Relaxed structures: Pm-3m KMgF3(100) on Fd-3m C(100)

2 cells of KMgF3(100) on 5 of C(100), with [01-1] along [01-3]; the film is strained by +0.7% and +0.7% in the plane and −0.2% along its normal. The learned potential PET-MAD placed the film on the substrate, for up to three pairs of terminations. DFT then relaxed up to 6 Å on each side of the interface, with the rest of the substrate held and the rest of the film rigid, and the same atoms of each slab alone.

The strained slab of Pm-3m KMgF3(100) alone (30 F, 10 K and 10 Mg atoms), relaxed in r2SCAN+rVV10:
50
Lattice="2.5165 5.0329 0 -5.0329 2.5165 0 0 0 32" pbc="T T F"
F -1.424 0.863 7.079
F -3.941 2.121 7.087
F -0.165 3.378 7.087
F -2.686 4.637 7.081
Mg -2.053 2.75 7.193
Mg 1.721 4.009 7.196
K 0.471 1.492 9.065
F -2.052 2.749 9.125
F 1.721 4.009 9.127
K -0.795 5.268 9.067
F -1.423 0.862 11.093
F -3.939 2.119 11.091
Mg -2.051 2.75 11.101
F -0.164 3.379 11.092
Mg 1.723 4.009 11.102
F -2.682 4.637 11.091
K 0.466 1.492 13.073
F -2.05 2.75 13.073
F 1.724 4.008 13.073
K -0.792 5.266 13.073
F -1.421 0.862 15.044
F -3.938 2.121 15.044
Mg -2.05 2.75 15.044
F -0.163 3.379 15.044
Mg 1.724 4.008 15.044
F -2.679 4.637 15.044
K 0.466 1.492 17.016
F -2.05 2.75 17.016
F 1.724 4.008 17.016
K -0.792 5.266 17.016
F -1.421 0.862 18.987
F -3.938 2.121 18.987
Mg -2.05 2.75 18.987
F -0.163 3.379 18.987
Mg 1.724 4.008 18.987
F -2.679 4.637 18.987
K 0.464 1.488 20.951
F -2.051 2.75 20.965
F 1.723 4.008 20.965
K -0.794 5.263 20.951
F -1.421 0.863 22.934
F -3.939 2.12 22.933
F -0.164 3.378 22.933
F -2.679 4.638 22.934
Mg -2.053 2.75 22.951
Mg 1.722 4.008 22.951
K 0.467 1.491 24.837
K -0.791 5.266 24.837
F -2.053 2.751 24.921
F 1.722 4.009 24.921

The strained slab of Pm-3m KMgF3(100) alone (30 F, 10 K and 10 Mg atoms), relaxed in r2SCAN+rVV10:
50
Lattice="2.5165 5.0329 0 -5.0329 2.5165 0 0 0 32" pbc="T T F"
F -1.958 1.344 7.081
F -3.216 5.119 7.081
K -4.472 2.602 7.165
K -0.698 3.86 7.165
Mg -1.957 1.344 9.046
Mg -3.215 5.119 9.046
F -0.07 1.973 9.07
F -2.586 3.231 9.07
F 1.188 4.489 9.07
F -1.328 5.747 9.07
F -1.957 1.344 11.036
K -4.472 2.602 11.049
K -0.697 3.86 11.049
F -3.215 5.119 11.036
Mg -1.956 1.344 13.015
F -0.069 1.973 13.015
F -2.585 3.232 13.015
F 1.189 4.49 13.015
Mg -3.214 5.119 13.015
F -1.327 5.748 13.015
F -1.956 1.344 14.986
K -4.473 2.602 14.986
K -0.698 3.861 14.986
F -3.214 5.119 14.986
Mg -1.956 1.344 16.958
F -0.069 1.973 16.958
F -2.585 3.232 16.958
F 1.189 4.49 16.958
Mg -3.214 5.119 16.958
F -1.327 5.748 16.958
F -1.956 1.344 18.929
K -4.473 2.602 18.929
K -0.698 3.861 18.929
F -3.214 5.119 18.929
Mg -1.957 1.346 20.9
F -0.07 1.974 20.91
F -2.588 3.232 20.91
F 1.186 4.49 20.91
Mg -3.215 5.121 20.9
F -1.328 5.749 20.91
F -1.959 1.345 22.875
K -4.474 2.603 22.933
K -0.699 3.861 22.933
F -3.217 5.119 22.875
Mg -1.958 1.345 24.808
Mg -3.216 5.119 24.808
F -0.071 1.975 24.916
F -2.591 3.231 24.921
F 1.184 4.489 24.921
F -1.329 5.749 24.916
